Relaxed point defects in Mg2Sc2Zr6C3N7 (Cmmm)

Each is one defect in a periodic cell, named by the atoms that it adds and removes. Nearby atoms may have rearranged, and its site needn't be the most stable one. Unless it was free, the lattice is the bulk crystal's, which may come from another functional.

Cu in place of one Mg atom (C15CuMg9N35Sc10Zr30), relaxed in r2SCAN:
100
Lattice="9.1692 0 -4.5905 4.5846 0 9.1809 -6.8769 -11.3997 4.5905" pbc="T T T"
Sc 6.879 -2.256 -2.299
C 6.877 0.001 -2.295
Zr 4.565 -6.978 -0.006
N 2.301 -6.731 -0.01
Zr 2.297 -4.454 -0.004
N 4.593 -4.55 -0.004
Zr 6.871 -4.462 -0.004
N 2.299 -2.269 -0.002
N 6.882 -2.281 -0.002
Mg 4.577 -2.229 -0.004
Mg 9.173 -2.236 -0.003
N 4.596 -0.005 -0.001
Zr 6.877 -0.006 0
N 9.172 -0.009 0.006
Cu 2.037 -9.385 0.279
Zr -2.293 -11.398 2.296
Zr 2.293 -11.39 2.292
N -2.287 -9.136 2.289
Sc -0.006 -9.144 2.301
Sc 4.583 -9.141 2.287
Zr -2.289 -6.92 2.291
C 0.006 -6.86 2.289
Zr 2.295 -6.936 2.271
C 4.583 -6.861 2.287
Zr 6.879 -6.917 2.289
C -2.291 -4.543 2.293
Zr 0.005 -4.476 2.293
C 2.295 -4.534 2.297
Zr 4.585 -4.478 2.288
C 6.878 -4.54 2.29
N 0.001 -2.268 2.302
Sc 2.293 -2.251 2.283
N 4.586 -2.261 2.292
Sc 6.878 -2.258 2.294
N 9.172 -2.263 2.294
C 6.879 0 2.293
Zr 9.172 -0.001 2.295
N 2.293 -9.134 2.381
Zr -4.605 -11.353 4.589
Mg -2.276 -9.162 4.589
Mg 2.294 -9.165 4.602
N -4.471 -9.11 4.587
N -0.004 -9.114 4.594
N 4.581 -9.114 4.583
Zr 0.005 -6.938 4.588
Zr 4.586 -6.944 4.585
N -2.279 -6.824 4.587
N 2.296 -6.827 4.593
N 6.879 -6.824 4.578
N 0.007 -4.562 4.588
N 4.587 -4.565 4.586
N 9.168 -4.562 4.588
Zr 2.298 -4.459 4.585
Zr 6.878 -4.46 4.591
N 2.296 -2.279 4.591
N 6.877 -2.279 4.587
N 11.455 -2.288 4.589
Mg 4.586 -2.23 4.595
Mg 9.173 -2.234 4.591
Zr 2.297 -0.001 4.588
N 4.585 -0.007 4.579
Zr 6.877 -0.002 4.588
N 9.162 -0.008 4.589
N 6.883 -9.13 6.766
C -4.588 -11.391 6.883
Zr -2.29 -11.398 6.881
C 4.59 -11.392 6.888
N -2.283 -9.135 6.894
Sc 0.004 -9.141 6.884
N 2.293 -9.137 6.876
Sc 4.597 -9.142 6.883
C 0.004 -6.853 6.882
Zr 2.298 -6.918 6.887
C 4.593 -6.862 6.886
Zr 6.881 -6.948 6.896
C 9.17 -6.861 6.884
Zr 0.004 -4.476 6.883
C 2.296 -4.541 6.884
Zr 4.59 -4.475 6.884
C 6.88 -4.533 6.878
Zr 9.167 -4.478 6.885
Sc 2.305 -2.253 6.887
N 4.586 -2.267 6.878
N 9.17 -2.26 6.883
Sc 6.868 -2.247 6.893
Zr 4.595 -11.386 9.18
Mg -2.289 -9.162 9.16
Mg 2.283 -9.165 9.18
N 0.015 -9.113 9.169
N 4.504 -9.117 9.176
Zr 4.616 -6.964 9.178
Zr 0.003 -6.94 9.177
N 2.291 -6.829 9.177
N 4.583 -4.554 9.178
Zr 2.299 -4.459 9.18
Mg 4.588 -2.245 9.177
N 4.587 -0.067 9.176
Zr -2.292 -11.351 11.488
C -0.004 -11.385 11.478
Sc -0.004 -9.138 11.476

Cu in place of one Sc atom (C15CuMg10N35Sc9Zr30, net moment 0.9 μB), relaxed in r2SCAN:
100
Lattice="9.1692 0 -4.5905 4.5846 0 9.1809 -6.8769 -11.3997 4.5905" pbc="T T T"
Sc 6.846 -2.256 -2.295
Zr 9.179 -0.075 -2.293
N 2.298 -2.272 -0.115
Mg 2.306 -9.172 0.016
Zr 4.576 -6.946 0.007
N 2.294 -6.835 0.005
N 4.581 -4.536 0.006
Zr 6.878 -4.456 0.002
Zr 2.295 -4.38 0.014
N 6.879 -2.282 0.001
Mg 4.597 -2.238 -0.01
Mg 9.162 -2.239 0.012
Zr 2.294 -0.077 0.008
N 0.008 -0.02 0.007
N 4.582 -0.022 0.005
N 9.177 -0.02 -0.005
C -0.002 -11.39 2.296
Sc 4.588 -9.173 2.295
N -2.292 -9.136 2.302
Sc 0.016 -9.143 2.304
N 2.299 -9.123 2.297
Zr -2.286 -6.912 2.303
Zr 2.297 -6.914 2.297
C 4.583 -6.857 2.296
Zr 6.873 -6.918 2.29
C 0.008 -6.845 2.297
C -2.295 -4.547 2.297
C 2.295 -4.503 2.296
C 6.883 -4.55 2.295
Zr 0.014 -4.421 2.297
Zr 4.576 -4.418 2.295
N -0.098 -2.254 2.294
N 4.685 -2.26 2.299
Sc 6.911 -2.255 2.296
N 9.169 -2.261 2.309
Cu 2.303 -2.239 2.298
Zr 4.58 -0.065 2.294
C 2.295 -0.047 2.296
Zr 0.003 -11.398 4.591
Mg -2.302 -9.172 4.602
Mg 2.308 -9.173 4.578
N -4.584 -9.113 4.597
N 0.003 -9.116 4.59
N 4.588 -9.113 4.586
Zr 0.013 -6.934 4.587
Zr 4.581 -6.947 4.584
N -2.29 -6.832 4.592
N 2.295 -6.834 4.587
N 6.878 -6.837 4.589
N 9.172 -4.566 4.592
N 0.009 -4.535 4.587
N 4.582 -4.536 4.585
Zr 6.88 -4.464 4.585
Zr 2.297 -4.381 4.579
N 6.891 -2.284 4.591
N 11.453 -2.284 4.592
Mg 4.598 -2.238 4.6
Mg 9.171 -2.234 4.591
Zr 2.296 -0.077 4.583
N 4.582 -0.021 4.586
N 2.291 -2.273 4.707
Sc 6.88 -2.253 6.848
C 0.008 -11.392 6.886
Zr 2.298 -11.386 6.89
C 4.588 -11.39 6.895
N -2.295 -9.142 6.884
Sc -0.012 -9.145 6.877
N 2.299 -9.137 6.882
Sc 4.592 -9.144 6.873
N 6.879 -9.142 6.886
C 0.004 -6.854 6.883
Zr 2.298 -6.914 6.879
Zr 6.876 -6.91 6.892
C 9.169 -6.853 6.89
C 4.588 -6.849 6.886
Zr 0.008 -4.487 6.889
C 2.295 -4.549 6.894
Zr 4.587 -4.478 6.887
C 6.879 -4.549 6.879
Zr 9.166 -4.487 6.883
Sc 2.294 -2.253 6.924
N 4.587 -2.26 6.887
N 9.174 -2.26 6.874
Zr 0.005 -11.385 9.176
N 2.295 -11.391 9.182
Zr 4.585 -11.386 9.188
Mg -2.305 -9.172 9.168
Mg 2.298 -9.153 9.182
N -0.002 -9.117 9.18
N 4.592 -9.112 9.184
Zr 0 -6.949 9.181
Zr 4.597 -6.938 9.188
N 2.296 -6.84 9.184
Zr 2.293 -4.464 9.187
N 4.593 -4.535 9.187
Mg 4.576 -2.238 9.173
Zr -2.29 -11.395 11.477
C 0.002 -11.39 11.47
Zr 2.291 -11.386 11.474
Sc -0.003 -9.145 11.493

Cu in place of one Zr atom (C15CuMg10N35Sc10Zr29), relaxed in r2SCAN:
100
Lattice="9.1692 0 -4.5905 4.5846 0 9.1809 -6.8769 -11.3997 4.5905" pbc="T T T"
Sc 6.879 -2.262 -2.3
C 6.876 -0.002 -2.294
Cu 2.476 -4.194 -0.097
Mg 2.287 -9.175 0.002
N 2.283 -7.016 0.001
Zr 4.547 -6.933 0.001
N 4.725 -4.579 0.005
Zr 6.911 -4.463 -0.015
N 6.905 -2.274 -0.009
Mg 9.18 -2.252 -0.016
Mg 4.586 -2.231 -0.003
N 2.304 -2.131 -0.001
Zr 2.295 -0.006 -0.001
Zr 6.876 -0.004 -0.001
N 9.177 -0.011 -0.002
Zr 2.293 -6.897 2.25
Zr 0.04 -4.487 2.208
Zr 4.56 -4.482 2.21
Sc 2.296 -2.284 2.203
Zr -2.293 -11.394 2.295
Zr 2.295 -11.389 2.296
N 2.293 -9.157 2.313
N -2.294 -9.139 2.296
Sc 0.002 -9.143 2.292
Sc 4.584 -9.143 2.298
Zr -2.295 -6.916 2.296
C 0.007 -6.854 2.283
Zr 6.875 -6.911 2.29
C 4.577 -6.847 2.285
C 2.292 -4.56 2.317
C -2.295 -4.549 2.297
C 6.881 -4.546 2.303
N 0.014 -2.277 2.259
N 4.582 -2.27 2.265
Sc 6.878 -2.266 2.296
N 9.166 -2.265 2.297
C 6.876 -0.001 2.294
Zr 9.167 -0.005 2.294
C 11.458 -0.004 2.297
N -2.272 -11.385 4.59
Mg -2.294 -9.152 4.59
Mg 2.299 -9.157 4.583
N -4.56 -9.107 4.592
N 0.01 -9.115 4.589
N 4.584 -9.108 4.595
Zr 0.013 -6.934 4.583
Zr 4.584 -6.927 4.593
N -2.269 -6.845 4.589
N 2.299 -6.837 4.595
N 6.865 -6.835 4.59
N 0.014 -4.57 4.588
N 4.582 -4.569 4.596
N 9.14 -4.574 4.594
Zr 2.32 -4.451 4.567
Zr 6.85 -4.455 4.623
N 2.301 -2.276 4.603
Mg 4.584 -2.26 4.593
N 6.865 -2.276 4.583
N 11.429 -2.278 4.599
Mg 9.155 -2.247 4.606
Zr 2.293 -0.031 4.582
N 4.581 -0.017 4.589
Zr 6.874 -0.023 4.599
N 9.155 -0.008 4.595
C -4.583 -11.394 6.895
Zr -2.29 -11.396 6.886
N 6.873 -9.156 6.867
N -2.292 -9.14 6.89
Sc 0 -9.143 6.891
N 2.289 -9.142 6.884
Sc 4.579 -9.145 6.882
C -0.003 -6.857 6.886
Zr 2.288 -6.913 6.892
C 4.586 -6.852 6.902
Zr 6.87 -6.903 6.939
C 9.156 -6.849 6.9
Zr -0.004 -4.486 6.886
C 2.281 -4.546 6.882
C 6.877 -4.549 6.881
Sc 2.289 -2.266 6.895
N 4.589 -2.274 6.924
N 9.161 -2.266 6.91
Zr 4.606 -4.484 6.986
Zr 9.134 -4.482 6.963
Sc 6.872 -2.274 6.965
Zr 4.581 -11.395 9.182
N 6.863 -11.386 9.181
Mg -2.299 -9.157 9.19
Mg 2.289 -9.156 9.182
N -0.01 -9.114 9.18
N 4.553 -9.138 9.183
Zr -0.017 -6.937 9.19
N 2.26 -6.854 9.186
Zr 4.61 -6.923 9.183
N 4.404 -4.615 9.179
Zr 2.249 -4.464 9.197
Mg 4.602 -2.248 9.183
Zr -2.297 -11.391 11.477
C -0.003 -11.39 11.467
Sc -0.006 -9.144 11.478

Cu in place of one C atom (C14CuMg10N35Sc10Zr30), relaxed in r2SCAN:
100
Lattice="9.1692 0 -4.5905 4.5846 0 9.1809 -6.8769 -11.3997 4.5905" pbc="T T T"
Sc 6.839 -2.235 -2.295
C 6.879 0.001 -2.295
Zr 9.162 -0.019 -2.294
Zr 2.305 -4.441 -0.158
N 2.293 -11.395 0.002
Mg 2.294 -9.18 -0.038
N 2.294 -6.857 -0.004
Zr 4.579 -6.923 0.008
N 4.591 -4.556 -0.01
Zr 6.88 -4.447 0.001
N 2.298 -2.283 -0.01
N 6.879 -2.272 0.001
Mg 4.579 -2.238 0.006
Mg 9.18 -2.239 0.002
Zr 6.877 0.001 0.001
Sc -0.048 -9.158 2.298
N 2.297 -9.172 2.296
Sc 4.633 -9.153 2.297
N -2.286 -9.131 2.296
Zr 2.294 -7.124 2.297
Zr -2.304 -6.931 2.303
C 0.012 -6.854 2.296
C 4.582 -6.858 2.297
Zr 6.891 -6.928 2.29
Cu 2.296 -4.641 2.295
C -2.299 -4.533 2.294
Zr -0.152 -4.461 2.289
Zr 4.743 -4.46 2.304
C 6.889 -4.533 2.297
N 0.006 -2.264 2.294
N 4.582 -2.267 2.298
N 9.163 -2.252 2.306
Sc 2.303 -2.161 2.297
Sc 6.917 -2.232 2.297
C 2.298 0 2.296
Zr -4.58 -11.378 4.582
N -2.29 -11.394 4.59
N 2.295 -11.395 4.592
Zr 4.588 -11.378 4.601
Mg -2.288 -9.158 4.589
Mg 2.292 -9.181 4.629
N -4.583 -9.12 4.591
N 0.002 -9.116 4.591
N 4.589 -9.12 4.59
Zr 0.009 -6.927 4.585
N 2.295 -6.857 4.596
Zr 4.577 -6.926 4.585
N -2.29 -6.845 4.591
N 6.883 -6.842 4.595
N -0.001 -4.555 4.602
N 4.599 -4.557 4.6
N 9.172 -4.556 4.592
Zr 6.895 -4.453 4.596
N 2.293 -2.284 4.601
N 6.887 -2.274 4.595
N 11.456 -2.275 4.587
Mg 4.58 -2.238 4.587
Mg 9.171 -2.221 4.59
Zr 2.285 -4.443 4.75
Zr -2.277 -11.386 6.886
C 0.001 -11.396 6.887
Zr 2.299 -11.393 6.891
C 4.587 -11.394 6.885
N -2.291 -9.137 6.886
Sc 0.005 -9.139 6.879
N 2.293 -9.134 6.888
Sc 4.59 -9.137 6.89
N 6.88 -9.133 6.885
C 0 -6.857 6.89
Zr 2.298 -6.936 6.903
C 4.587 -6.859 6.885
Zr 6.877 -6.936 6.87
C 9.174 -6.856 6.884
Zr -0.005 -4.482 6.908
C 2.294 -4.527 6.894
Zr 4.587 -4.476 6.887
C 6.88 -4.528 6.879
Zr 9.179 -4.482 6.863
N 9.178 -2.252 6.877
Sc 2.295 -2.231 6.919
N 4.587 -2.249 6.885
Sc 6.877 -2.232 6.853
Zr 4.587 -0.005 6.883
Zr 9.163 -0.001 6.886
N -2.288 -11.392 9.181
Zr 0.002 -11.383 9.178
N 2.294 -11.387 9.182
Zr 4.587 -11.386 9.185
Mg -2.29 -9.161 9.186
Mg 2.296 -9.161 9.181
N 0.002 -9.116 9.182
N 4.586 -9.117 9.183
Zr 0.002 -6.948 9.181
Zr 4.598 -6.927 9.189
N 2.291 -6.842 9.178
N 4.576 -4.557 9.173
Zr 2.279 -4.453 9.177
Mg 4.596 -2.239 9.182
C 0.003 -11.394 11.478
Sc -0.001 -9.139 11.479

Cu in place of one N atom (C15CuMg10N34Sc10Zr30), relaxed in r2SCAN:
100
Lattice="9.1692 0 -4.5905 4.5846 0 9.1809 -6.8769 -11.3997 4.5905" pbc="T T T"
Sc 6.82 -2.284 -2.296
Zr 9.17 -0.27 -2.294
C 6.885 0.001 -2.294
Mg 2.297 -9.166 -0.211
Zr 4.576 -6.936 0.013
N 2.294 -6.823 0.003
N 4.588 -4.545 -0.003
Zr 6.878 -4.458 0.001
Zr 2.297 -4.431 -0.019
N 2.292 -2.276 0
N 6.881 -2.281 0
Mg 4.592 -2.237 -0.004
N 0.001 -0.014 0.009
N 4.587 -0.005 0.001
Zr 6.889 -0.002 -0.009
N 9.172 -0.013 -0.007
Mg 9.167 -2.266 0.053
Cu 2.296 -9.168 2.293
N -2.317 -9.136 2.296
Sc -0.231 -9.142 2.293
Sc 4.822 -9.14 2.301
Zr -2.316 -6.868 2.301
C 0.003 -6.85 2.296
Zr 6.905 -6.862 2.292
C 4.588 -6.849 2.297
Zr 2.298 -6.673 2.297
C -2.296 -4.543 2.297
Zr -0.021 -4.499 2.296
C 2.299 -4.515 2.297
Zr 4.613 -4.464 2.297
C 6.881 -4.54 2.296
N 0.004 -2.302 2.295
Sc 2.346 -2.268 2.296
N 4.59 -2.252 2.296
Sc 6.893 -2.256 2.295
N 9.173 -2.258 2.3
Zr 4.613 -0.041 2.291
C 6.882 0.001 2.297
Zr 9.175 -0.018 2.324
Zr -4.592 -11.396 4.602
Zr 4.577 -11.398 4.581
Mg -2.289 -9.162 4.591
N -4.58 -9.115 4.595
N 0.001 -9.117 4.587
N 4.591 -9.115 4.588
Zr 0.013 -6.939 4.582
Zr 4.578 -6.935 4.58
N -2.289 -6.833 4.592
N 2.297 -6.821 4.589
N 6.881 -6.83 4.591
N 9.17 -4.553 4.591
N 0.002 -4.544 4.595
N 4.592 -4.544 4.594
Zr 6.881 -4.453 4.593
Zr 2.295 -4.431 4.611
N 2.295 -2.275 4.591
N 6.881 -2.278 4.592
N 11.462 -2.282 4.593
Mg 4.593 -2.238 4.602
Mg 9.17 -2.242 4.588
N 4.59 -0.005 4.592
Zr 6.88 -0.01 4.591
N 9.169 -0.005 4.59
Zr 11.473 0 4.603
Mg 2.293 -9.166 4.801
C -4.585 -11.397 6.887
C 4.587 -11.398 6.887
N -2.262 -9.131 6.887
Sc 0.002 -9.141 6.9
N 2.296 -9.135 6.912
Sc 4.587 -9.14 6.886
N 6.878 -9.136 6.86
C 0.007 -6.85 6.887
Zr 2.299 -6.888 6.905
C 4.587 -6.85 6.886
Zr 6.876 -6.889 6.868
C 9.166 -6.851 6.887
Zr 0.006 -4.485 6.891
C 2.296 -4.54 6.887
Zr 4.587 -4.494 6.882
C 6.876 -4.538 6.887
Zr 9.164 -4.499 6.887
Sc 2.295 -2.252 6.895
N 4.586 -2.256 6.884
Sc 6.87 -2.258 6.881
N 9.172 -2.254 6.885
Zr 4.583 -0.021 6.86
Zr 9.144 -0.045 6.891
Mg 4.582 -2.266 9.129
Mg -2.265 -9.162 9.2
Mg 2.271 -9.161 9.164
N 0.002 -9.112 9.181
N 4.584 -9.117 9.185
Zr 0.002 -6.929 9.181
Zr 4.598 -6.937 9.192
N 2.293 -6.833 9.182
Zr 2.292 -4.459 9.18
N 4.583 -4.547 9.178
C 0.001 -11.399 11.476
Sc 0.002 -9.14 11.463
